Relaxed crystal structures

CuSc3O6 (P-31m), relaxed in r2SCAN:
{"group": "P-31m", "cell": {"a": 5.244, "c": 5.097}, "sites": [["Cu", "1a", 0, 0, 0], ["Sc", "1b", 0, 0, 0.5], ["Sc", "2c", "1/3", "2/3", 0], ["O", "6k", 0.3102, 0, 0.2189]]}

CuSc3O6 (Pbam), relaxed in r2SCAN:
{"group": "Pbam", "cell": {"a": 9.939, "b": 7.063, "c": 3.248}, "sites": [["Cu", "2d", 0, 0.5, 0.5], ["Sc", "2b", 0, 0, 0.5], ["Sc", "4g", 0.2416, 0.7652, 0], ["O", "4g", 0.1359, 0.0256, 0], ["O", "4h", 0.8975, 0.2844, 0.5], ["O", "4h", 0.3527, 0.854, 0.5]]}

CuSc3O6 (P-1), relaxed in r2SCAN:
{"group": "P-1", "cell": {"a": 3.259, "b": 5.136, "c": 6.727, "alpha": 89.56, "beta": 106.21, "gamma": 91.97}, "sites": [["Cu", "1f", 0.5, 0, 0.5], ["Sc", "1a", 0, 0, 0], ["Sc", "2i", 0.6525, 0.4656, 0.2656], ["O", "2i", 0.5044, 0.7422, 0.0358], ["O", "2i", 0.1627, 0.1857, 0.288], ["O", "2i", 0.2338, 0.6859, 0.3996]]}

CuSc3O6 (C2/m), relaxed in r2SCAN:
{"group": "C2/m", "cell": {"a": 14.077, "b": 6.496, "c": 12.172, "beta": 125.21}, "sites": [["Cu", "2a", 0, 0, 0], ["Cu", "2b", 0, 0.5, 0], ["Cu", "2c", 0, 0, 0.5], ["Cu", "2d", 0, 0.5, 0.5], ["Sc", "4i", 0.2287, 0, 0.4912], ["Sc", "4i", 0.2618, 0, 0.9894], ["Sc", "8j", 0.0095, 0.252, 0.7571], ["Sc", "8j", 0.248, 0.2431, 0.2577], ["O", "4i", 0.023, 0, 0.3683], ["O", "4i", 0.0603, 0, 0.8995], ["O", "4i", 0.1428, 0, 0.1524], ["O", "4i", 0.1569, 0, 0.6151], ["O", "4i", 0.34, 0, 0.4005], ["O", "4i", 0.3457, 0, 0.8677], ["O", "4i", 0.4568, 0, 0.1134], ["O", "4i", 0.4921, 0, 0.3485], ["O", "8j", 0.172, 0.263, 0.364], ["O", "8j", 0.1919, 0.2574, 0.8636]]}

CuSc3O6 (C2/m), relaxed in r2SCAN:
{"group": "C2/m", "cell": {"a": 11.599, "b": 3.319, "c": 5.982, "beta": 98.25}, "sites": [["Cu", "2d", 0, 0.5, 0.5], ["Sc", "2a", 0, 0, 0], ["Sc", "4i", 0.7291, 0, 0.2389], ["O", "4i", 0.1738, 0, 0.0396], ["O", "4i", 0.6637, 0, 0.5797], ["O", "4i", 0.5314, 0, 0.2172]]}

CuSc3O6 (P2/c), relaxed in r2SCAN:
{"group": "P2/c", "cell": {"a": 3.296, "b": 5.14, "c": 13.376, "beta": 106.71}, "sites": [["Cu", "2a", 0, 0, 0], ["Sc", "2f", 0.5, 1.0017, 0.25], ["Sc", "4g", 0.8513, 0.5303, 0.1172], ["O", "2e", 0, 0.2606, 0.25], ["O", "2e", 0, 0.7439, 0.25], ["O", "4g", 0.3372, 0.8088, 0.1037], ["O", "4g", 0.2724, 0.3057, 0.0561]]}

CuSc3O6 (Cmmm), relaxed in r2SCAN:
{"group": "Cmmm", "cell": {"a": 7.047, "b": 9.93, "c": 3.263}, "sites": [["Cu", "2a", 0, 0, 0], ["Sc", "2b", 0.5, 0, 0], ["Sc", "4f", 0.25, 0.25, 0.5], ["O", "4j", 0, 0.3628, 0.5], ["O", "8p", 0.1873, 0.1242, 0]]}

CuSc3O6 (Imma), relaxed in r2SCAN:
{"group": "Imma", "cell": {"a": 6.465, "b": 9.927, "c": 7.189}, "sites": [["Cu", "4e", 0, 0.25, 0.2401], ["Sc", "4e", 0, 0.25, 0.7999], ["Sc", "8f", 0.2587, 0, 0], ["O", "8g", 0.25, 0.6127, 0.25], ["O", "8h", 0, 0.1213, 0.4162], ["O", "8h", 0, 0.1276, 0.0536]]}
